Relaxed structures: Pnma Pd3B(001) on Fm-3m CaS(100)

3 cells of Pd3B(001) on 8 of CaS(100), with [100] along [001]; the film is strained by +3.9% and −0.4% in the plane and −1.8% along its normal. The learned potential PET-MAD placed the film on the substrate, for up to three pairs of terminations. DFT then relaxed up to 6 Å on each side of the interface, with the rest of the substrate held and the rest of the film rigid, and the same atoms of each slab alone.

The interface (30 B, 56 Ca, 90 Pd and 56 S atoms), relaxed in r2SCAN+rVV10:
232
Lattice="4.0193 4.0193 0 -16.0772 16.0772 0 0 0 43.2" pbc="T T F"
S -2.006 2.008 6.809
S -6.026 6.027 6.809
S -2.006 6.027 6.809
S -10.045 10.046 6.809
S -6.026 10.046 6.809
S -14.064 14.066 6.809
S -10.045 14.066 6.809
S -14.064 18.085 6.809
Ca -4.016 4.017 6.891
Ca 0.003 4.017 6.891
Ca -8.035 8.036 6.891
Ca -4.016 8.036 6.891
Ca -12.055 12.055 6.891
Ca -8.035 12.055 6.891
Ca -16.074 16.074 6.891
Ca -12.055 16.074 6.891
Ca -2.007 2.009 9.649
Ca 2.012 2.009 9.649
Ca -6.027 6.028 9.649
Ca -2.007 6.028 9.649
Ca -10.046 10.047 9.649
Ca -6.027 10.047 9.649
Ca -14.065 14.067 9.649
Ca -10.046 14.067 9.649
S 0 -0.001 9.684
S -4.019 4.019 9.684
S 0 4.019 9.684
S -8.038 8.038 9.684
S -4.019 8.038 9.684
S -12.057 12.057 9.684
S -8.038 12.057 9.684
S -12.057 16.076 9.684
Ca 0 0 12.507
S -2.01 2.01 12.507
S 2.01 2.01 12.507
Ca -4.019 4.019 12.507
Ca 0 4.019 12.507
S -6.029 6.029 12.507
S -2.01 6.029 12.507
Ca -8.039 8.039 12.507
Ca -4.019 8.039 12.507
S -10.048 10.048 12.507
S -6.029 10.048 12.507
Ca -12.058 12.058 12.507
Ca -8.039 12.058 12.507
S -14.067 14.068 12.507
S -10.048 14.068 12.507
Ca -12.058 16.077 12.507
S 0 0 15.349
Ca -2.01 2.01 15.349
Ca 2.01 2.01 15.349
S -4.019 4.019 15.349
S 0 4.019 15.349
Ca -6.029 6.029 15.349
Ca -2.01 6.029 15.349
S -8.039 8.039 15.349
S -4.019 8.039 15.349
Ca -10.048 10.048 15.349
Ca -6.029 10.048 15.349
S -12.058 12.058 15.349
S -8.039 12.058 15.349
Ca -14.067 14.068 15.349
Ca -10.048 14.068 15.349
S -12.058 16.077 15.349
Ca 0 0 18.191
S -2.01 2.01 18.191
S 2.01 2.01 18.191
Ca -4.019 4.019 18.191
Ca 0 4.019 18.191
S -6.029 6.029 18.191
S -2.01 6.029 18.191
Ca -8.039 8.039 18.191
Ca -4.019 8.039 18.191
S -10.048 10.048 18.191
S -6.029 10.048 18.191
Ca -12.058 12.058 18.191
Ca -8.039 12.058 18.191
S -14.067 14.068 18.191
S -10.048 14.068 18.191
Ca -12.058 16.077 18.191
Ca 1.951 1.952 20.98
S -4.011 4.012 20.995
S 3.964 3.963 21.025
Ca -2.02 6.039 21.03
Ca -6.007 6.077 20.982
S -7.97 8.107 20.991
S -3.986 8.077 21.025
Ca -9.999 10.071 20.981
Ca -5.957 10.12 21.037
S -12.063 12.067 20.995
S -7.999 12.091 21.025
Ca -10.036 14.058 21.029
S -0.024 3.977 21.078
Ca 1.97 6.003 21.051
S -12.099 16.053 21.077
Ca -10.073 18.047 21.052
S -5.997 6.139 23.719
S -9.936 10.082 23.719
S 1.886 1.884 23.827
Ca 3.872 3.87 23.805
S -2.033 6.049 23.849
Ca -0.054 8.053 23.77
Ca -7.856 8.222 23.805
S -10.023 14.047 23.846
Ca -8.018 16.028 23.771
Ca -3.963 8.125 23.93
S -5.862 10.214 23.912
Ca -7.949 12.116 23.932
Ca -0.127 3.986 24.011
S 1.938 5.958 23.951
Ca -12.088 15.951 24.007
S -10.116 18.016 23.951
B 1.52 1.522 25.701
Pd -6.052 6.418 26.146
Pd -9.665 10.023 26.145
Pd 0.729 5.936 26.185
Pd -5.071 11.015 26.158
Pd -10.146 16.809 26.185
Pd -0.571 1.343 26.266
Pd -14.742 15.51 26.269
Pd -1.961 6.747 26.428
Pd -9.347 14.112 26.419
Pd -3.894 4.644 26.478
Pd -11.447 12.175 26.487
B -4.046 6.653 26.602
B -9.436 12.029 26.598
Pd 1.403 3.297 26.901
Pd -1.338 3.907 26.885
Pd -12.177 14.741 26.878
Pd -12.784 17.485 26.902
Pd -4.024 8.598 26.976
Pd -6.958 9.123 27.041
Pd -7.49 12.057 26.981
B 3.524 3.534 27.444
B -1.868 8.649 27.436
B -7.442 14.205 27.435
B -0.102 5.182 27.995
B -10.904 15.974 27.991
B -5.576 10.507 28.103
Pd -5.302 12.669 28.55
Pd 0.885 0.887 28.557
Pd 2.003 5.47 28.646
Pd -4.663 6.182 28.583
Pd -0.07 7.203 28.647
Pd -3.408 10.777 28.551
Pd -9.896 11.412 28.583
Pd -10.6 18.082 28.645
Pd -8.888 15.993 28.653
Pd -2.068 5.3 29.179
Pd -10.788 13.999 29.169
Pd -0.06 3.458 29.293
Pd -5.426 8.764 29.337
Pd -7.317 10.652 29.341
Pd -12.616 16.02 29.292
Pd -2.568 8.162 29.361
Pd -7.914 13.507 29.365
Pd -13.196 18.955 29.364
B -2.237 3.261 29.816
B -7.545 8.531 29.805
B -12.819 13.833 29.82
B 1.428 1.432 30.509
B -3.937 6.755 30.537
B -9.325 12.143 30.533
Pd 0.429 5.788 30.926
Pd -4.914 11.168 30.89
Pd -10.296 16.514 30.929
Pd -0.694 1.225 30.986
Pd -4.147 4.645 30.973
Pd -6.083 6.561 30.983
Pd -9.526 9.996 30.982
Pd -11.434 11.941 30.974
Pd -14.859 15.387 30.985
Pd 1.302 3.222 31.669
Pd -1.576 3.79 31.748
Pd -2.148 6.659 31.679
Pd -4.057 8.581 31.669
Pd -6.935 9.149 31.748
Pd -7.507 12.018 31.679
Pd -9.416 13.941 31.669
Pd -12.294 14.508 31.748
Pd -12.866 17.377 31.679
B 3.417 3.423 32.148
B -1.941 8.782 32.148
B -7.301 14.141 32.148
B -0.167 5.197 32.848
B -5.526 10.556 32.848
B -10.885 15.915 32.848
Pd 0.797 0.8 33.292
Pd 1.948 5.391 33.344
Pd -4.562 6.159 33.292
Pd 0.026 7.311 33.343
Pd -3.411 10.75 33.344
Pd -9.921 11.518 33.292
Pd -5.333 12.67 33.343
Pd -8.77 16.109 33.344
Pd -10.692 18.029 33.343
Pd -0.085 3.377 34.022
Pd -1.988 5.276 34.029
Pd -5.444 8.736 34.022
Pd -7.347 10.636 34.029
Pd -10.803 14.095 34.022
Pd -12.706 15.995 34.029
Pd 2.791 2.796 34.106
Pd -2.568 8.155 34.106
Pd -7.927 13.514 34.106
B -2.227 3.135 34.619
B -7.586 8.494 34.619
B -12.945 13.853 34.619
B -4.006 6.705 35.264
B -9.365 12.064 35.264
B -14.724 17.424 35.264
Pd 0.459 5.82 35.643
Pd -4.9 11.179 35.643
Pd -10.259 16.538 35.643
Pd -0.732 1.227 35.811
Pd -4.137 4.621 35.809
Pd -6.091 6.586 35.811
Pd -9.496 9.98 35.809
Pd -11.45 11.945 35.811
Pd -14.855 15.339 35.809
B 3.264 3.266 36.24
B -2.095 8.625 36.24
B -7.454 13.984 36.24
Pd 1.232 3.202 36.387
Pd -1.542 3.819 36.404
Pd -2.165 6.592 36.394
Pd -4.128 8.562 36.387
Pd -6.901 9.178 36.404
Pd -7.524 11.951 36.394
Pd -9.487 13.921 36.387
Pd -12.26 14.537 36.404
Pd -12.883 17.31 36.394

The strained slab of Pnma Pd3B(001) alone (30 B and 90 Pd atoms), relaxed in r2SCAN+rVV10:
120
Lattice="4.0193 4.0193 0 -16.0772 16.0772 0 0 0 24" pbc="T T F"
Pd -0.774 1.198 6.936
Pd -4.167 4.589 6.936
Pd 0.465 5.829 6.936
Pd -6.133 6.557 6.936
Pd -9.526 9.949 6.936
Pd -4.894 11.188 6.936
Pd -11.493 11.916 6.936
Pd -14.886 15.308 6.936
Pd -10.253 16.547 6.936
B 1.261 1.266 7.056
B -4.098 6.625 7.056
B -9.457 11.984 7.056
Pd 1.276 3.238 7.534
Pd -2.126 6.639 7.534
Pd -4.082 8.597 7.534
Pd -7.486 11.998 7.534
Pd -9.442 13.956 7.534
Pd -12.845 17.358 7.534
Pd -1.562 3.803 7.701
Pd -6.921 9.162 7.701
Pd -12.28 14.521 7.701
B 3.377 3.382 8.035
B -1.982 8.741 8.035
B -7.341 14.101 8.035
B -0.217 5.148 8.716
B -5.576 10.507 8.716
B -10.935 15.867 8.716
Pd 0.801 0.806 9.214
Pd -4.558 6.165 9.214
Pd -9.917 11.524 9.214
Pd 1.938 5.399 9.302
Pd 0.038 7.302 9.301
Pd -3.421 10.758 9.302
Pd -5.321 12.661 9.301
Pd -8.78 16.118 9.302
Pd -10.68 18.02 9.301
Pd 2.828 2.829 10.017
Pd -0.052 3.394 9.977
Pd -1.969 5.312 9.98
Pd -2.531 8.188 10.017
Pd -5.411 8.753 9.977
Pd -7.328 10.671 9.98
Pd -7.89 13.548 10.017
Pd -10.77 14.112 9.977
Pd -12.688 16.03 9.98
B -2.172 3.191 10.478
B -7.531 8.55 10.478
B -12.89 13.909 10.478
B 1.427 1.43 11.159
B -3.932 6.789 11.159
B -9.291 12.148 11.159
Pd 0.439 5.804 11.595
Pd -4.92 11.163 11.595
Pd -10.279 16.522 11.595
Pd -0.7 1.217 11.652
Pd -4.152 4.661 11.651
Pd -6.06 6.576 11.652
Pd -9.511 10.02 11.651
Pd -11.419 11.935 11.652
Pd -14.87 15.379 11.651
Pd 1.308 3.229 12.346
Pd -4.051 8.588 12.346
Pd -9.41 13.947 12.346
Pd -1.57 3.797 12.425
Pd -2.141 6.666 12.356
Pd -6.929 9.156 12.425
Pd -7.5 12.025 12.356
Pd -12.288 14.515 12.425
Pd -12.859 17.384 12.356
B 3.424 3.43 12.826
B -1.935 8.789 12.826
B -7.294 14.148 12.826
B -0.16 5.204 13.525
B -5.519 10.563 13.525
B -10.878 15.922 13.525
Pd 0.803 0.807 13.97
Pd 1.955 5.398 14.022
Pd -4.556 6.166 13.97
Pd 0.032 7.318 14.02
Pd -3.404 10.757 14.022
Pd -9.915 11.525 13.97
Pd -5.327 12.677 14.02
Pd -8.763 16.116 14.022
Pd -10.686 18.036 14.02
Pd -0.079 3.384 14.7
Pd -1.981 5.283 14.707
Pd -5.438 8.743 14.7
Pd -7.34 10.643 14.707
Pd -10.797 14.102 14.7
Pd -12.7 16.002 14.707
Pd 2.797 2.803 14.783
Pd -2.562 8.162 14.783
Pd -7.921 13.521 14.783
B -2.22 3.142 15.296
B -7.58 8.501 15.296
B -12.939 13.86 15.296
B -4 6.712 15.942
B -9.359 12.071 15.942
B -14.718 17.43 15.942
Pd 0.466 5.827 16.321
Pd -4.893 11.186 16.321
Pd -10.252 16.546 16.321
Pd -0.726 1.234 16.488
Pd -4.13 4.628 16.486
Pd -6.085 6.593 16.488
Pd -9.489 9.987 16.486
Pd -11.444 11.952 16.488
Pd -14.848 15.346 16.486
B 3.271 3.273 16.918
B -2.088 8.632 16.918
B -7.447 13.991 16.918
Pd 1.238 3.209 17.064
Pd -1.535 3.826 17.082
Pd -2.159 6.599 17.071
Pd -4.121 8.569 17.064
Pd -6.894 9.185 17.082
Pd -7.518 11.958 17.071
Pd -9.48 13.928 17.064
Pd -12.253 14.544 17.082
Pd -12.877 17.317 17.071
